Relaxed structures: amorphous SiO2/HfO2 with an oxide layer of 50% Ho and 50% Tc

Each slab has the added oxide between SiO2 below and HfO2 above. Learned potentials melted, quenched and relaxed it. DFT then relaxed only its middle, for up to 12 steps.

A slab (Hf24Ho4O116Si24Tc4), relaxed in r2SCAN:
172
Lattice="10.5 0 0 0 10.5 0 0 0 31" pbc="T T F"
O 0.204 5.249 5.308
O 2.096 7.242 5.441
O 9.776 2.42 5.563
O 7.37 8.236 5.646
O 7.091 1.838 5.708
O 10 7.893 5.663
O 4.869 7.239 5.777
O 8.949 10.359 5.772
Si 0.604 6.722 5.928
Si 10.411 3.842 6.145
Si 8.625 1.405 6.194
Si 8.78 8.806 6.245
O 4.255 3.054 6.313
Si 3.409 7.758 6.286
O 3.461 9.398 6.31
Si 6.324 7.329 6.499
Si 5.748 2.313 6.596
O 1.421 3.504 6.728
O 7.015 5.874 6.688
O 5.224 0.851 7.117
O 9.135 4.276 7.057
Si 2.862 2.906 7.234
Si 3.783 0.12 7.341
O 2.651 1.291 7.304
O 6.499 3.457 7.468
Si 7.624 4.631 7.512
O 0.657 6.54 7.546
O 8.755 1.414 7.838
O 3.221 7.095 7.764
O 8.639 8.682 7.893
O 6.136 8.044 7.962
Si 1.826 6.92 8.587
O 3.176 3.6 8.693
O 3.758 9.966 8.802
Si 7.291 8.768 8.852
O 7.843 4.937 9.075
O 7.026 10.352 9.1
Si 8.078 1.13 9.318
O 1.777 8.246 9.518
O 1.808 5.548 9.584
O 7.447 2.521 9.934
Si 2.33 4.041 9.99
Si 3.039 9.198 9.991
O 6.972 8.142 10.331
O 1.485 2.621 10.416
Si 7.882 4.045 10.39
O 9.147 0.871 10.524
O 4.192 8.301 10.679
O 2.468 10.453 10.797
O 9.347 4.413 10.981
O 3.336 4.165 11.259
Si 5.691 8.551 11.312
Si 1.79 1.272 11.379
O 6.822 4.449 11.546
O 5.773 10.071 11.777
O 0.541 0.61 12.148
Si 9.55 1.186 12.103
O 2.796 1.814 12.521
Si 9.89 4.351 12.52
O 0.9 5.057 12.531
Si 3.501 3.238 12.58
O 5.747 7.548 12.598
O 9.812 2.703 12.711
O 5.077 2.869 12.671
Si 6.301 3.958 12.981
O 3.349 6.478 12.977
O 8.47 0.478 13.062
Ho 6.303 0.857 13.285
Si 2.148 5.496 13.49
Si 4.863 6.659 13.591
O 8.996 4.944 13.688
O 2.929 4.088 13.835
O 5.636 5.192 13.777
O 7.157 2.935 13.869
O 9.781 9.081 14.548
O 1.655 6.186 14.882
O 7.058 9.935 14.859
O 4.898 1.2 15.035
O 4.887 7.079 15.149
Tc 8.742 10.18 15.248
Ho 8.725 3.51 15.329
O 9.438 1.247 15.374
O 0.339 4.178 15.439
O 4.662 3.647 16.153
Tc 5.281 2.008 16.525
Tc 1.345 5.17 16.451
Hf 5.407 5.658 16.462
O 6.988 1.807 16.612
O 7.246 4.793 16.558
O 3.091 5.467 16.818
O 8.647 9.631 16.965
O 6.828 7.576 17.254
O 9.383 3.166 17.529
O 1.543 3.664 17.518
O 0.437 6.164 17.495
O 4.303 1.178 17.632
O 5.017 5.93 18.339
Tc 7.671 8.586 18.322
O 5.689 3.22 18.357
Hf 7.8 3.957 18.418
Ho 3.486 3.908 18.529
O 6.69 10.036 18.693
O 9.166 7.825 18.782
Hf 0.263 3.074 19.181
O 10.307 1.19 19.408
O 9.471 4.792 19.487
O 2.24 2.32 19.665
O 7.802 2.485 19.847
O 1.639 4.929 19.906
O 6.906 7.928 19.923
O 1.425 8.023 19.868
Hf 0.196 6.492 20.008
O 4.31 8.147 20.001
O 6.889 4.927 20.052
Hf 5.914 2.899 20.424
Hf 5.354 6.312 20.37
Hf 5.262 9.856 20.399
O 4.676 1.327 20.458
O 4.326 4.361 20.526
O 8.772 9.762 21.075
Hf 9.75 0.959 21.221
Hf 2.666 1.323 21.337
O 10.177 3.015 21.349
O 9.157 6.686 21.307
Hf 2.658 8.147 21.357
O 3.501 9.949 21.521
Ho 8.462 4.496 21.645
Hf 2.62 4.869 21.708
O 3.768 6.504 21.705
O 0.986 0.112 21.803
Hf 7.938 8.19 21.835
O 1.201 6.468 21.951
O 6.481 6.65 22.047
O 6.316 9.716 21.972
O 6.701 3.149 22.151
O 2.512 3.01 22.305
O 4.632 1.303 23.628
O 9.883 1.304 23.627
O 4.632 4.803 23.63
O 9.883 4.802 23.625
O 4.632 8.302 23.626
O 9.882 8.309 23.626
O 1.911 1.307 23.822
O 7.161 1.301 23.827
O 1.911 4.806 23.823
O 7.159 4.8 23.823
O 1.91 8.308 23.819
O 7.16 8.304 23.825
Hf 0.797 3.056 24.11
Hf 6.045 3.05 24.113
Hf 0.796 6.558 24.107
Hf 6.046 6.552 24.112
Hf 0.793 10.058 24.108
Hf 6.046 10.053 24.113
Hf 3.38 1.304 25.213
Hf 8.633 1.302 25.215
Hf 3.382 4.805 25.215
Hf 8.633 4.801 25.21
Hf 3.38 8.306 25.21
Hf 8.633 8.305 25.213
O 2.235 3.057 25.639
O 4.677 3.053 25.587
O 7.486 3.053 25.64
O 9.928 3.056 25.583
O 2.236 6.558 25.634
O 4.678 6.557 25.586
O 7.488 6.552 25.635
O 9.929 6.557 25.58
O 2.229 10.057 25.638
O 4.671 10.053 25.581
O 7.481 10.053 25.646
O 9.924 10.058 25.582

A slab (Hf24Ho4O116Si24Tc4), relaxed in r2SCAN:
172
Lattice="10.5 0 0 0 10.5 0 0 0 31" pbc="T T F"
O 7.592 0.254 5.413
O 5.003 0.852 5.404
O 8.409 8.034 5.418
O 10.147 10.115 5.639
O 2.281 0.068 5.69
O 7.334 5.437 5.79
O 4.732 4.597 5.853
Si 8.635 9.6 5.941
O 6.743 2.852 5.959
Si 6.46 1.243 6.073
O 2.041 4.934 6.127
Si 3.574 0.929 6.202
O 3.147 2.494 6.157
O 9.927 5.965 6.223
Si 8.407 6.592 6.249
Si 6.264 4.363 6.409
Si 3.355 4.049 6.542
Si 0.918 10.482 6.588
Si 0.693 5.272 6.994
O 0.814 1.424 7.31
O 8.428 9.501 7.55
O 3.861 0.274 7.677
O 6.341 0.931 7.666
O 0.218 3.897 7.659
O 7.872 6.981 7.741
O 0.94 9.397 7.792
O 5.873 8.886 7.857
O 6.105 4.55 8.04
O 3.555 4.084 8.167
O 1.153 6.205 8.222
Si 7.405 8.448 8.245
Si 5.293 10.36 8.318
Si 0.314 2.493 8.4
O 9.287 2.164 8.793
Si 4.897 4.13 9.081
Si 0.476 9.391 9.367
O 1.26 2.605 9.697
O 5.319 2.7 9.727
Si 0.651 6.484 9.703
O 10.426 7.913 9.702
O 9.745 10.35 9.717
O 7.599 8.733 9.803
O 5.089 10.16 9.926
Si 9.067 1.253 10.127
O 4.673 5.176 10.289
O 1.705 9.738 10.401
O 7.513 1.324 10.549
O 10.193 5.416 10.474
O 1.999 6.552 10.589
Si 6.439 2.513 10.919
O 7.276 3.925 10.942
O 7.634 6.658 11.101
O 4.653 7.621 11.053
Si 5.035 9.19 11.227
Si 1.006 2.354 11.29
Si 7.756 8.271 11.339
O 10.001 1.725 11.38
Si 4.731 6.079 11.62
O 2.314 1.559 11.793
Si 7.439 5.25 11.844
O 6.451 9.084 12.016
Si 2.118 9.876 11.973
O 0.805 3.735 12.144
Si 10.319 5.011 12.054
O 3.822 9.933 12.126
Si 2.072 6.72 12.184
O 9.016 8.58 12.236
O 5.674 2.222 12.286
O 5.979 5.562 12.551
O 3.424 5.943 12.603
O 1.988 8.269 12.592
O 8.826 4.952 12.695
O 0.675 6.174 12.864
O 1.176 10.409 13.149
Ho 3.989 1.436 13.208
Ho 10.427 8.841 13.785
O 8.444 0.023 14.282
O 5.636 0.227 14.404
O 6.915 8.312 14.867
Tc 7.032 9.967 15.037
O 3.194 1.708 15.156
O 0.76 4.128 15.201
O 4.554 5.688 15.413
O 8.995 5.569 15.558
O 2.784 8.521 15.716
O 10.167 8.842 15.849
O 8.952 2.834 16.199
O 5.951 3.448 16.152
Tc 9.9 4.294 16.167
Tc 4.765 4.553 16.623
O 7.169 10.377 16.778
O 3.261 3.72 16.941
Hf 2.905 1.596 16.989
O 4.335 10.383 16.967
Tc 3.317 8.769 17.283
O 0.949 2.237 17.511
O 4.823 7.861 17.453
Ho 9.342 1.155 17.711
Ho 10.228 7.941 17.65
O 10.33 4.85 17.814
O 2.006 10.319 17.796
O 8.248 7.226 17.999
O 5.299 5.38 18.084
O 2.137 7.813 18.206
Hf 5.817 0.284 18.509
O 4.377 1.797 18.631
O 7.386 1.527 18.68
Hf 6.475 7.101 18.709
O 9.473 9.703 18.742
Hf 0.92 3.489 19.195
O 2.26 5.068 19.169
O 3.867 9.484 19.339
O 9.605 2.465 19.504
O 6.421 9.018 19.462
Hf 2.143 0.089 19.851
O 7.288 5.584 19.855
O 2.199 2.115 19.964
O 0.09 7.191 20.014
O 6.033 3.295 20.462
O 5.755 0.679 20.596
Hf 4.297 2.229 20.635
Hf 7.788 2.174 20.558
Hf 1.796 6.242 20.596
O 5.43 7.007 20.636
Hf 9.105 5.756 20.692
Hf 9.376 9.262 20.668
O 0.359 4.719 20.798
O 0.679 9.885 20.804
Hf 4.853 9.021 20.975
O 8.49 0.421 21.327
Hf 5.78 5.153 21.29
O 3.155 7.666 21.335
O 3.454 0.348 21.387
O 8.325 3.995 21.447
O 3.89 4.158 21.37
O 8.479 7.525 21.409
O 1.769 2.225 22.985
O 7.018 2.228 22.996
O 1.766 5.729 22.99
O 7.013 5.731 23.002
O 1.764 9.22 22.985
O 7.012 9.224 22.998
O 4.298 2.224 23.187
O 9.545 2.226 23.191
O 4.296 5.724 23.183
O 9.542 5.726 23.19
O 4.293 9.222 23.192
O 9.541 9.221 23.195
Hf 3.184 0.472 23.469
Hf 8.432 0.473 23.48
Hf 3.182 3.973 23.468
Hf 8.43 3.974 23.483
Hf 3.179 7.472 23.471
Hf 8.426 7.474 23.485
Hf 0.522 2.222 24.574
Hf 5.767 2.223 24.58
Hf 0.517 5.722 24.576
Hf 5.762 5.723 24.584
Hf 0.521 9.22 24.575
Hf 5.766 9.222 24.584
O 1.815 0.47 24.939
O 1.815 3.969 24.943
O 1.815 7.475 24.95
O 4.62 0.474 25.003
O 7.062 0.475 24.951
O 9.875 0.474 25.003
O 4.619 3.976 25
O 7.062 3.971 24.958
O 9.874 3.976 25.005
O 4.619 7.47 25.003
O 7.062 7.478 24.963
O 9.873 7.471 25.007

A slab (Hf24Ho4O116Si24Tc4), relaxed in r2SCAN:
172
Lattice="10.5 0 0 0 10.5 0 0 0 31" pbc="T T F"
O 1.678 7.81 5.23
O 2.26 10.498 5.463
O 1.025 2.388 5.672
O 1.518 5.007 5.728
O 9.948 6.637 5.695
O 4.038 8.484 5.882
O 7.526 5.428 6.001
Si 1.042 6.544 6.011
Si 2.509 8.99 5.988
Si 2.102 1.363 6.338
O 3.497 2.172 6.328
O 5.747 3.474 6.402
Si 0.705 3.779 6.447
O 9.637 4.157 6.421
O 5.216 6.1 6.362
O 5.687 0.768 6.488
Si 9.001 5.64 6.549
Si 6.244 4.941 6.848
Si 4.978 2.168 6.942
Si 4.938 7.596 6.89
O 6.199 8.6 7.162
O 2.074 9.091 7.54
O 1.365 6.654 7.61
Si 6.011 10.142 7.629
O 1.629 1.094 7.886
O 0.963 3.523 8.049
O 8.922 6.267 8.041
O 7.383 0.137 8.297
O 9.574 1.588 8.346
O 4.189 7.248 8.258
O 6.573 4.87 8.455
Si 1.471 7.997 8.536
O 4.911 2.234 8.585
Si 0.591 2.062 8.69
O 4.709 10.22 8.655
O 10.448 8.305 8.963
Si 8.236 1.189 9.165
Si 9.405 7.109 9.322
Si 4.088 8.639 9.294
O 7.626 2.657 9.541
Si 6.822 4.057 9.849
O 2.542 8.17 9.766
Si 4.697 2.243 10.198
O 0.67 2.197 10.31
O 8.146 7.58 10.266
O 8.678 0.383 10.518
O 9.956 6.07 10.512
O 5.495 3.584 10.636
O 5.074 8.662 10.566
O 2.247 0.021 10.711
O 3.175 2.521 10.665
O 5.227 0.909 10.945
O 7.557 5.069 10.86
Si 1.981 1.532 11.107
Si 8.49 6.313 11.296
Si 5.303 9.912 11.632
Si 8.256 0.172 12.081
O 6.83 9.886 12.193
Ho 10.083 2.932 12.474
O 1.439 1.479 12.627
O 8.232 1.714 12.682
O 4.168 9.621 12.726
Ho 2.093 9.674 12.652
O 8.622 6.779 12.843
O 1.485 4.55 12.939
O 1.596 7.38 12.875
O 3.827 5.86 13.013
O 8.653 4.31 13.122
O 9.275 10.076 13.199
Tc 2.263 5.945 13.562
Si 8.774 5.623 14.013
O 3.924 1.056 14.265
O 10.146 2.615 14.648
Ho 8.638 1.035 14.748
O 10.245 5.371 14.774
O 1.579 9.416 14.895
O 6.498 0.913 15.348
O 7.779 5.944 15.251
O 2.407 6.171 15.331
Si 10.268 3.935 15.642
Tc 4.798 1.084 15.685
O 1.927 1.307 16.086
O 9.927 0.027 16.263
Tc 1.143 10.35 16.275
O 4.515 2.607 16.352
O 1.073 3.852 16.523
O 8.877 3.913 16.485
Si 7.764 5.12 16.688
O 6.345 4.388 16.814
O 4.272 10.349 16.811
Si 2.74 6.233 17.01
O 3.726 7.499 17.213
O 3.429 4.815 17.362
O 1.683 9.498 17.685
O 1.407 6.249 17.884
O 8.099 6.015 17.982
Hf 5.047 3.878 18.193
O 8.244 1.042 18.329
Hf 1.649 3.739 18.429
O 0.823 1.94 18.524
Hf 3.661 9.068 18.468
O 5.876 2.125 18.833
O 3.404 2.669 18.999
O 7.842 3.616 19.409
O 5.735 5.209 19.488
O 5.218 9.634 19.545
Tc 7.775 1.907 19.676
O 0.095 4.454 19.67
O 3.047 7.781 19.867
O 10.145 9.897 19.897
O 2.754 10.496 19.917
O 2.848 5.074 20.039
Hf 7.829 5.949 19.985
Ho 1.002 6.458 20.057
Hf 0.841 0.911 20.185
Hf 4.544 1.253 20.18
O 9.364 7.212 20.44
Hf 4.525 6.391 20.637
O 6.509 7.328 20.636
O 9.274 1.929 20.75
O 6.702 1.012 20.79
O 1.268 2.563 21.348
Hf 9.861 8.878 21.54
Hf 6.127 9.163 21.517
O 4.302 2.514 21.575
Hf 10.046 3.822 21.555
Hf 2.773 9.07 21.65
Hf 2.875 3.813 21.679
O 8.367 4.941 21.685
O 1.175 7.862 21.698
O 4.471 7.923 21.964
O 8.03 9.665 21.979
O 4.514 10.428 21.983
O 1.035 5.086 22.078
O 4.38 5.198 22.125
O 1.067 10.366 22.064
O 2.798 3.896 23.725
O 6.3 3.896 23.726
O 9.8 3.897 23.728
O 2.799 9.146 23.713
O 6.297 9.148 23.714
O 9.8 9.151 23.712
O 2.799 1.172 23.908
O 6.299 1.172 23.912
O 9.799 1.177 23.91
O 2.799 6.42 23.919
O 6.3 6.42 23.918
O 9.8 6.423 23.908
Hf 1.048 0.058 24.196
Hf 4.548 0.056 24.194
Hf 8.049 0.059 24.195
Hf 1.048 5.305 24.209
Hf 4.549 5.306 24.21
Hf 8.05 5.305 24.21
Hf 2.799 2.638 25.304
Hf 6.299 2.638 25.306
Hf 9.799 2.639 25.308
Hf 2.799 7.894 25.301
Hf 6.3 7.895 25.3
Hf 9.8 7.893 25.295
O 1.049 1.489 25.727
O 4.547 1.489 25.724
O 8.049 1.489 25.728
O 1.05 3.932 25.681
O 4.548 3.931 25.679
O 8.048 3.931 25.682
O 1.044 6.744 25.73
O 4.55 6.744 25.733
O 8.053 6.745 25.73
O 1.048 9.184 25.666
O 4.547 9.185 25.668
O 8.046 9.184 25.664

A slab (Hf24Ho4O116Si24Tc4), relaxed in r2SCAN:
172
Lattice="10.5 0 0 0 10.5 0 0 0 31" pbc="T T F"
O 0.426 2.668 5.241
O 5.72 2.302 5.306
O 3.056 2.138 5.363
O 8.345 2.953 5.393
O 6.562 4.777 5.872
Si 6.883 3.196 6.001
Si 9.728 3.36 6.101
Si 4.426 1.811 6.154
Si 1.737 2.535 6.197
O 10.031 4.957 6.227
O 4.343 6.039 6.196
O 3.531 8.483 6.274
O 1.696 6.511 6.375
O 4.562 0.267 6.53
Si 3.181 6.99 6.776
Si 5.746 5.693 6.92
O 1.871 3.975 6.965
Si 0.891 5.282 7.067
O 1.403 1.349 7.273
O 6.633 6.939 7.409
Si 4.098 9.515 7.397
O 4.299 2.592 7.577
O 6.863 2.815 7.596
O 9.836 2.84 7.656
O 9.449 0.381 8.131
Si 0.095 1.511 8.228
O 5.412 4.876 8.282
O 5.341 8.984 8.286
Si 5.512 3.273 8.396
O 3.284 7.019 8.411
O 7.892 8.933 8.458
O 2.936 9.624 8.549
O 0.522 5.616 8.605
Si 6.588 8.017 8.613
Si 8.575 10.115 9.172
Si 2.781 8.246 9.413
O 1.203 7.979 9.681
O 0.341 1.59 9.791
O 5.511 2.862 9.931
Si 0.505 6.526 9.953
O 6.804 7.26 10.014
O 9.458 6.877 10.274
O 8.185 10.379 10.639
O 3.702 8.37 10.686
O 3.373 4.012 11.045
O 1.369 5.828 11.116
Si 8.03 6.87 11.055
Si 4.753 3.2 11.345
Si 0.713 1.811 11.37
O 2.056 0.968 11.561
O 0.876 3.385 11.619
O 7.826 5.405 11.631
O 5.896 9.484 11.662
Si 2.028 4.516 11.843
O 4.502 1.76 12.014
Si 7.446 9.62 12.013
O 8.098 8.137 12.092
Si 4.471 8.748 12.074
O 10.061 1.243 12.332
O 7.96 2.762 12.307
O 5.705 4.082 12.292
Si 3.244 0.967 12.685
Si 7.288 4.229 12.652
O 3.62 9.901 12.843
O 4.588 7.393 12.872
O 7.869 0.165 13.153
Si 8.711 1.608 13.175
O 2.334 4.724 13.392
O 2.782 1.748 13.997
O 7.644 4.605 14.127
O 10.308 8.856 14.492
O 8.962 1.935 14.729
Ho 4.081 7.296 14.893
O 5.392 8.995 14.975
Ho 2.765 3.587 15.1
O 1.783 6.991 15.152
O 9.7 6.136 15.447
Tc 0.185 7.549 15.548
O 2.944 9.419 15.625
O 4.294 5.029 15.757
Ho 8.655 4.126 15.89
O 0.841 0.651 16.055
O 8.214 8.577 16.137
Ho 9.173 10.449 16.096
O 6.983 0.452 16.292
O 0.786 3.729 16.313
O 3.446 1.543 16.508
Tc 2.405 0.198 16.597
Hf 6.356 8.863 16.58
O 5.465 7.047 16.708
O 6.885 4.769 16.76
Si 5.438 5.409 16.903
O 0.294 8.206 17.102
O 5.564 2.446 17.515
O 8.199 2.399 17.469
Tc 6.819 1.404 17.821
Tc 0.843 3.64 18.125
O 9.7 4.62 18.197
O 2.328 9.981 18.185
O 5.657 10.089 18.204
O 1.562 2.103 18.25
O 9.015 10.496 18.286
O 4.909 5.199 18.398
O 2.012 4.723 18.593
O 6.819 1.217 19.622
O 10.461 3.031 19.835
O 4.196 2.856 19.92
O 0.235 8.43 19.94
O 3.909 8.41 19.986
Hf 9.233 9.922 20.103
O 7.221 3.856 20.222
Hf 5.111 4.577 20.209
Hf 9.14 4.627 20.22
O 7.302 9.054 20.218
Hf 2.073 9.434 20.169
Hf 5.405 9.975 20.273
O 0.681 0.332 20.717
O 3.438 0.279 20.743
O 8.647 6.513 20.713
O 3.459 5.461 20.988
O 0.334 5.393 21.096
O 5.842 6.29 21.23
O 8.813 0.963 21.365
Hf 7.197 2.249 21.53
Hf 3.856 2.038 21.613
Hf 0.181 2.073 21.584
Hf 0.095 7.216 21.565
Hf 3.964 7.18 21.6
Hf 7.263 7.617 21.623
O 5.676 0.875 21.744
O 2.014 8.226 21.92
O 1.998 2.816 22.071
O 5.473 3.408 22.145
O 9.038 3.414 22.058
O 9.092 8.605 22.129
O 5.486 8.687 22.09
O 3.771 2.12 23.747
O 0.268 7.371 23.739
O 3.77 7.372 23.74
O 7.274 7.367 23.742
O 0.269 2.12 23.75
O 7.278 2.118 23.75
O 0.267 4.645 23.942
O 3.768 4.644 23.943
O 7.271 4.644 23.942
O 0.268 9.898 23.934
O 3.772 9.898 23.936
O 7.271 9.895 23.931
Hf 2.016 3.531 24.233
Hf 5.519 3.532 24.234
Hf 9.019 3.527 24.237
Hf 2.018 8.784 24.22
Hf 5.52 8.781 24.224
Hf 9.02 8.778 24.22
Hf 0.268 0.863 25.329
Hf 3.771 0.867 25.329
Hf 7.272 0.86 25.329
Hf 0.267 6.119 25.326
Hf 3.767 6.12 25.326
Hf 7.27 6.117 25.328
O 2.021 2.158 25.704
O 5.518 2.158 25.703
O 9.02 2.155 25.712
O 2.016 7.411 25.692
O 5.515 7.412 25.698
O 9.019 7.41 25.698
O 2.019 10.216 25.748
O 9.018 10.211 25.75
O 2.016 4.97 25.756
O 5.519 4.972 25.756
O 9.017 4.968 25.759
O 5.524 10.216 25.752

A slab (Hf24Ho4O116Si24Tc4), relaxed in r2SCAN:
172
Lattice="10.5 0 0 0 10.5 0 0 0 31" pbc="T T F"
O 8.34 2.939 5.204
O 9.342 5.638 5.444
O 2.795 9.296 5.634
O 4.373 0.968 5.792
O 0.444 3.66 5.802
O 0.24 7.899 5.768
Si 9.357 4.074 5.89
O 2.63 5.498 5.909
O 7.881 7.636 6.165
O 5.598 9.187 6.214
O 5.832 3.13 6.333
Si 9.432 7.019 6.311
Si 4.148 9.952 6.34
O 2.979 3.093 6.409
Si 1.805 4.212 6.534
O 5.072 6.774 6.502
Si 1.552 8.604 6.507
Si 4.413 2.364 6.641
Si 7.42 2.819 6.612
Si 6.339 7.835 6.779
Si 3.541 6.37 6.957
O 8.438 3.956 7.288
O 2.469 7.542 7.372
O 0.802 9.751 7.371
O 7.462 1.465 7.546
O 9.897 6.681 7.851
O 3.784 10.035 7.932
O 1.189 4.68 7.991
O 4.423 2.023 8.229
O 3.766 5.393 8.232
O 6.7 7.83 8.356
Si 0.62 0.262 8.61
O 9.77 1.144 8.597
O 1.883 1.278 8.61
Si 3.447 0.871 8.794
Si 0.252 5.694 8.852
Si 8.202 1.289 9
O 7.831 10.319 9.579
O 9.615 4.916 9.746
Si 4.341 5.213 9.733
O 5.874 5.733 9.675
Si 6.517 7.19 9.789
O 0.898 6.706 10.002
O 0.75 9.907 9.959
O 3.76 0.502 10.316
O 8.157 2.284 10.298
O 8.047 7.059 10.381
O 4.292 3.765 10.47
O 3.54 6.242 10.68
O 5.757 8.252 10.764
Si 8.769 5.648 10.922
Ho 8.098 9.315 11.409
Si 0.568 10.157 11.535
O 7.588 4.868 11.601
Si 0.584 7.083 11.576
O 9.793 0.635 11.802
Si 8.368 1.646 11.82
Si 3.508 0.468 11.903
O 0.013 8.626 11.898
O 9.822 6.184 12.038
Si 4.355 3.426 12.097
O 1.952 0.052 12.222
O 7.299 0.55 12.215
Si 3.334 6.2 12.29
O 3.683 1.988 12.423
Si 5.332 8.441 12.373
O 1.853 6.812 12.518
O 4.479 9.817 12.516
O 5.849 3.344 12.643
O 3.533 4.672 12.788
O 8.457 2.858 12.873
O 4.44 7.2 12.923
Si 7.291 4.02 12.981
O 6.8 8.334 13.026
O 7.253 4.97 14.23
Ho 7.414 7.057 14.801
O 9.508 7.45 15.108
O 1.475 8.808 15.329
O 1.354 6.138 15.621
O 8.224 1.798 15.665
Tc 0.563 7.555 15.983
O 6.561 8.45 16.035
O 9.398 9.823 16.286
O 3.113 0.222 16.78
Tc 8.799 0.819 16.906
O 3.671 2.945 16.965
Ho 4.733 9 17.135
O 7.855 6.16 17.195
O 3.523 7.277 17.175
O 0.217 7.752 17.703
O 10.027 1.56 17.846
O 7.707 3.419 17.777
O 5.402 4.912 17.764
Tc 3.438 1.548 17.866
O 1.589 4.805 17.948
Ho 8.075 8.455 17.902
O 7.587 0.212 18.012
O 5.138 0.74 18.067
Tc 7.073 4.919 18.162
Hf 3.351 5.697 18.317
O 6.082 8.268 18.532
O 1.83 1.711 18.589
O 3.978 2.029 19.682
O 2.094 6.541 19.738
Hf 0.946 4.556 19.799
O 7.324 5.183 19.847
O 1.777 9.654 19.822
O 9.778 9.658 19.834
O 3.102 4.259 19.878
O 8.106 7.729 19.92
Hf 0.555 0.807 20.037
O 10.123 6.074 20.047
O 4.649 6.426 19.964
Hf 5.639 0.931 20.14
O 10.296 2.799 20.134
O 4.441 9.597 20.056
Hf 0.684 7.935 20.193
O 7.102 2.28 20.498
Hf 5.835 8.042 20.501
O 6.836 9.98 20.784
O 1.944 1.121 21.449
Hf 8.568 6.321 21.438
Hf 8.736 2.646 21.47
Hf 3.226 2.933 21.475
Hf 3.283 6.091 21.479
Hf 8.523 9.393 21.492
Hf 3.077 9.71 21.488
O 1.954 7.973 21.734
O 9.597 0.814 21.826
O 1.744 4.458 21.76
O 4.576 1.02 21.927
O 9.88 7.863 21.929
O 9.248 4.471 21.98
O 4.436 7.938 22.034
O 4.491 4.422 22.05
O 7.192 7.732 22.078
O 3.335 2.672 23.631
O 8.587 2.671 23.622
O 3.337 6.171 23.633
O 8.588 6.171 23.622
O 3.335 9.673 23.633
O 8.586 9.673 23.622
O 0.614 2.669 23.822
O 5.861 2.667 23.827
O 0.615 6.169 23.82
O 5.862 6.166 23.825
O 0.613 9.667 23.823
O 5.861 9.667 23.827
Hf 4.748 0.918 24.119
Hf 10 0.918 24.107
Hf 4.748 4.417 24.118
Hf 10 4.418 24.106
Hf 4.749 7.917 24.117
Hf 10.001 7.917 24.106
Hf 2.083 2.667 25.215
Hf 7.337 2.666 25.209
Hf 2.083 6.167 25.214
Hf 7.337 6.166 25.208
Hf 2.083 9.666 25.215
Hf 7.337 9.666 25.209
O 0.937 0.917 25.635
O 3.378 0.921 25.591
O 6.191 0.916 25.64
O 8.63 0.92 25.579
O 0.936 4.418 25.636
O 3.377 4.417 25.59
O 6.19 4.417 25.64
O 8.63 4.419 25.577
O 0.936 7.916 25.637
O 3.378 7.92 25.588
O 6.19 7.916 25.64
O 8.629 7.919 25.576
